Relaxed structures: Fm-3m Al(111) on P21/c Bi2O3(10-1)

17 cells of Al(111) on 2 of Bi2O3(10-1), with [2-31] along [101]; the film is strained by +3.9% and −0.2% in the plane and −1.2% along its normal. The learned potential PET-MAD placed the film on the substrate, for up to three pairs of terminations. DFT then relaxed up to 6 Å on each side of the interface, with the rest of the substrate held and the rest of the film rigid, and the same atoms of each slab alone.

The interface (Al102Bi56O84), relaxed in r2SCAN+rVV10:
242
Lattice="7.495 0 0 0 16.1152 0 0 0 46.08" pbc="T T F"
O 7.407 3.695 6.585
O 7.407 11.752 6.585
Bi 5.25 4.451 6.704
Bi 5.25 12.508 6.704
Bi 0.958 5.331 7.288
Bi 0.958 13.388 7.288
O 3.081 4.641 7.504
O 3.081 12.699 7.504
O 6.172 6.117 7.613
O 6.172 14.174 7.613
O 5.322 3.447 8.521
O 5.322 11.505 8.521
O 2.1 1.764 8.671
Bi 7.366 2.294 8.733
O 2.1 9.822 8.671
Bi 7.366 10.351 8.733
O 0.859 4.277 9.129
O 0.859 12.335 9.129
Bi 2.692 7.829 9.234
Bi 2.692 15.886 9.234
O 4.935 0.303 9.376
Bi 3.198 3.637 9.404
O 4.935 8.36 9.376
Bi 3.198 11.695 9.404
Bi 5.94 6.569 9.823
Bi 5.94 14.627 9.823
O 0.506 7.623 10.048
O 0.506 15.681 10.048
O 3.741 5.732 10.307
O 3.741 13.79 10.307
O 7.144 2.383 10.935
O 7.144 10.44 10.935
O 2.878 0.344 11.279
O 2.878 8.401 11.279
Bi 4.772 1.503 11.486
Bi 4.772 9.561 11.486
Bi 0.093 4.375 11.904
Bi 0.093 12.432 11.904
O 2.3 3.798 12.011
O 5.903 7.82 11.962
O 2.3 11.855 12.011
O 5.903 15.878 11.962
Bi 0.613 0.349 12.053
Bi 0.613 8.407 12.053
Bi 3.442 5.536 12.483
Bi 3.442 13.594 12.483
O 5.35 4.414 12.735
O 5.35 12.471 12.735
O 1.083 6.437 12.955
O 1.083 14.495 12.955
O 4.515 1.62 13.706
O 4.515 9.678 13.706
O 0.249 3.644 13.926
O 0.249 11.701 13.926
Bi 2.156 2.522 14.178
Bi 2.156 10.579 14.178
O 3.281 4.286 14.631
Bi 5.028 7.688 14.601
O 3.281 12.344 14.631
Bi 5.028 15.745 14.601
O 7.239 0.257 14.72
O 7.239 8.315 14.72
Bi 5.492 3.659 14.75
Bi 5.492 11.716 14.75
Bi 0.869 6.55 15.172
Bi 0.869 14.608 15.172
O 2.776 7.673 15.425
O 2.776 15.73 15.425
O 6.005 5.649 15.645
O 6.005 13.707 15.645
O 1.942 2.409 16.395
O 1.942 10.466 16.395
O 5.17 0.385 16.616
O 5.17 8.443 16.616
Bi 7.078 1.507 16.868
Bi 7.078 9.565 16.868
Bi 2.455 4.399 17.29
O 0.707 7.8 17.32
Bi 2.455 12.456 17.29
O 0.707 15.858 17.32
Bi 2.918 0.37 17.44
O 4.665 3.772 17.41
Bi 2.918 8.428 17.44
O 4.665 11.829 17.41
Bi 5.79 5.536 17.862
Bi 5.79 13.594 17.862
O 0.203 4.414 18.115
O 0.203 12.471 18.115
O 3.431 6.437 18.335
O 3.431 14.495 18.335
O 6.863 1.62 19.085
O 6.863 9.678 19.085
O 2.597 3.644 19.305
O 2.597 11.701 19.305
Bi 4.504 2.522 19.558
Bi 4.504 10.579 19.558
O 5.647 4.264 20.036
Bi 7.337 7.713 19.988
O 2.032 8.301 20.048
O 5.66 12.325 20.015
Bi 7.36 15.781 19.993
O 2.059 0.245 20.083
Bi 0.361 3.687 20.136
Bi 0.368 11.732 20.119
Bi 3.187 6.591 20.561
Bi 3.204 14.625 20.559
O 5.041 7.772 20.749
O 5.076 15.772 20.783
O 0.749 5.688 21.104
O 0.817 13.741 21.131
O 4.246 2.321 21.711
O 4.236 10.41 21.715
O 7.46 0.464 21.993
O 7.447 8.5 21.992
Bi 1.994 9.587 22.213
Bi 1.994 1.51 22.254
Bi 4.788 4.403 22.572
O 2.998 7.79 22.636
Bi 4.933 12.479 22.608
O 3 15.829 22.69
Bi 5.268 0.231 22.829
Bi 5.226 8.329 22.809
O 7.035 3.834 23.003
O 7.244 11.895 23.078
Bi 0.534 5.81 23.263
O 5.796 6.328 23.296
Bi 0.709 13.851 23.283
O 2.522 4.616 23.381
O 2.725 12.684 23.437
O 5.931 14.386 23.369
O 1.85 9.984 24.405
O 4.999 11.359 24.445
O 1.66 2.024 24.453
O 4.747 3.297 24.465
Bi 6.912 2.632 24.854
Bi 7.094 10.632 24.886
Bi 2.778 3.668 25.245
Bi 2.963 11.609 25.245
O 0.027 4.472 25.7
O 0.645 12.274 25.815
Al 7.155 4.74 27.434
Al 0.685 12.355 27.621
Al 2.621 0.942 28.022
Al 4.854 2.83 28.036
Al 4.447 5.644 28.013
Al 1.773 6.612 28.024
Al 6.592 7.527 28.02
Al 3.924 8.499 28.023
Al 1.279 9.443 28.05
Al 6.053 10.399 28.016
Al 5.578 13.258 28.049
Al 2.966 14.199 28.024
Al 0.362 15.189 28.02
Al 5.208 16.09 28.028
Al 7.485 1.863 28.06
Al 2.179 3.728 28.246
Al 3.394 11.315 28.211
Al 6.462 3.206 30.245
Al 0.251 10.78 30.239
Al 7.298 13.563 30.242
Al 6.857 0.3 30.305
Al 4.233 1.258 30.302
Al 3.824 4.1 30.336
Al 1.105 5.06 30.301
Al 6.008 5.975 30.272
Al 3.359 6.919 30.3
Al 0.698 7.878 30.293
Al 5.556 8.837 30.289
Al 2.882 9.732 30.345
Al 5.091 11.68 30.33
Al 2.404 12.643 30.323
Al 4.643 14.524 30.308
Al 2.006 15.465 30.297
Al 1.574 2.156 30.357
Al 0.995 0.629 32.58
Al 5.844 1.577 32.58
Al 3.199 2.525 32.58
Al 0.554 3.473 32.58
Al 5.403 4.421 32.58
Al 2.758 5.369 32.58
Al 0.113 6.317 32.58
Al 4.963 7.265 32.58
Al 2.317 8.213 32.58
Al 7.167 9.161 32.58
Al 4.522 10.108 32.58
Al 1.876 11.056 32.58
Al 6.726 12.004 32.58
Al 4.081 12.952 32.58
Al 1.435 13.9 32.58
Al 6.285 14.848 32.58
Al 3.64 15.796 32.58
Al 2.611 0.945 34.848
Al 7.461 1.893 34.848
Al 4.816 2.841 34.848
Al 2.17 3.789 34.848
Al 7.02 4.737 34.848
Al 4.375 5.685 34.848
Al 1.729 6.633 34.848
Al 6.579 7.581 34.848
Al 3.934 8.528 34.848
Al 1.288 9.476 34.848
Al 6.138 10.424 34.848
Al 3.493 11.372 34.848
Al 0.848 12.32 34.848
Al 5.697 13.268 34.848
Al 3.052 14.216 34.848
Al 0.407 15.164 34.848
Al 5.256 16.112 34.848
Al 6.881 0.336 37.111
Al 4.235 1.284 37.111
Al 1.59 2.232 37.111
Al 6.44 3.18 37.111
Al 3.795 4.128 37.111
Al 1.149 5.076 37.111
Al 5.999 6.024 37.111
Al 3.354 6.971 37.111
Al 0.708 7.919 37.111
Al 5.558 8.867 37.111
Al 2.913 9.815 37.111
Al 0.267 10.763 37.111
Al 5.117 11.711 37.111
Al 2.472 12.659 37.111
Al 7.322 13.607 37.111
Al 4.676 14.555 37.111
Al 2.031 15.503 37.111
Al 1.007 0.661 39.404
Al 5.857 1.609 39.404
Al 3.212 2.557 39.404
Al 0.566 3.505 39.404
Al 5.416 4.453 39.404
Al 2.771 5.401 39.404
Al 0.126 6.349 39.404
Al 4.975 7.297 39.404
Al 2.33 8.245 39.404
Al 7.18 9.193 39.404
Al 4.534 10.14 39.404
Al 1.889 11.088 39.404
Al 6.739 12.036 39.404
Al 4.094 12.984 39.404
Al 1.448 13.932 39.404
Al 6.298 14.88 39.404
Al 3.653 15.828 39.404

The strained slab of Fm-3m Al(111) alone (Al102), relaxed in r2SCAN+rVV10:
102
Lattice="7.495 0 0 0 16.1152 0 0 0 25.6" pbc="T T F"
Al 5.247 0.053 7.117
Al 2.602 1.001 7.117
Al 7.452 1.949 7.117
Al 4.806 2.897 7.117
Al 2.161 3.845 7.117
Al 7.011 4.793 7.117
Al 4.366 5.74 7.117
Al 1.72 6.688 7.117
Al 6.57 7.636 7.117
Al 3.925 8.584 7.117
Al 1.279 9.532 7.117
Al 6.129 10.48 7.117
Al 3.484 11.428 7.117
Al 0.839 12.376 7.117
Al 5.688 13.324 7.117
Al 3.043 14.272 7.117
Al 0.398 15.22 7.117
Al 6.87 0.373 9.39
Al 4.225 1.321 9.39
Al 1.579 2.269 9.39
Al 6.429 3.217 9.39
Al 3.784 4.165 9.39
Al 1.138 5.113 9.39
Al 5.988 6.061 9.39
Al 3.343 7.009 9.39
Al 0.698 7.957 9.39
Al 5.547 8.905 9.39
Al 2.902 9.853 9.39
Al 0.257 10.801 9.39
Al 5.106 11.749 9.39
Al 2.461 12.697 9.39
Al 7.311 13.645 9.39
Al 4.665 14.593 9.39
Al 2.02 15.54 9.39
Al 0.995 0.703 11.666
Al 5.845 1.651 11.666
Al 3.2 2.599 11.666
Al 0.554 3.547 11.666
Al 5.404 4.495 11.666
Al 2.759 5.443 11.666
Al 0.114 6.391 11.666
Al 4.963 7.339 11.666
Al 2.318 8.287 11.666
Al 7.168 9.235 11.666
Al 4.522 10.183 11.666
Al 1.877 11.131 11.666
Al 6.727 12.079 11.666
Al 4.081 13.027 11.666
Al 1.436 13.975 11.666
Al 6.286 14.923 11.666
Al 3.641 15.871 11.666
Al 5.257 0.072 13.934
Al 2.612 1.02 13.934
Al 7.462 1.967 13.934
Al 4.816 2.915 13.934
Al 2.171 3.863 13.934
Al 7.021 4.811 13.934
Al 4.375 5.759 13.934
Al 1.73 6.707 13.934
Al 6.58 7.655 13.934
Al 3.935 8.603 13.934
Al 1.289 9.551 13.934
Al 6.139 10.499 13.934
Al 3.494 11.447 13.934
Al 0.848 12.395 13.934
Al 5.698 13.343 13.934
Al 3.053 14.291 13.934
Al 0.407 15.239 13.934
Al 6.881 0.41 16.196
Al 4.236 1.358 16.196
Al 1.591 2.306 16.196
Al 6.441 3.254 16.196
Al 3.795 4.202 16.196
Al 1.15 5.15 16.196
Al 6 6.098 16.196
Al 3.354 7.046 16.196
Al 0.709 7.994 16.196
Al 5.559 8.942 16.196
Al 2.913 9.89 16.196
Al 0.268 10.838 16.196
Al 5.118 11.786 16.196
Al 2.473 12.734 16.196
Al 7.322 13.682 16.196
Al 4.677 14.63 16.196
Al 2.032 15.578 16.196
Al 1.008 0.736 18.489
Al 5.858 1.683 18.489
Al 3.212 2.631 18.489
Al 0.567 3.579 18.489
Al 5.417 4.527 18.489
Al 2.772 5.475 18.489
Al 0.126 6.423 18.489
Al 4.976 7.371 18.489
Al 2.331 8.319 18.489
Al 7.18 9.267 18.489
Al 4.535 10.215 18.489
Al 1.89 11.163 18.489
Al 6.74 12.111 18.489
Al 4.094 13.059 18.489
Al 1.449 14.007 18.489
Al 6.299 14.955 18.489
Al 3.653 15.903 18.489
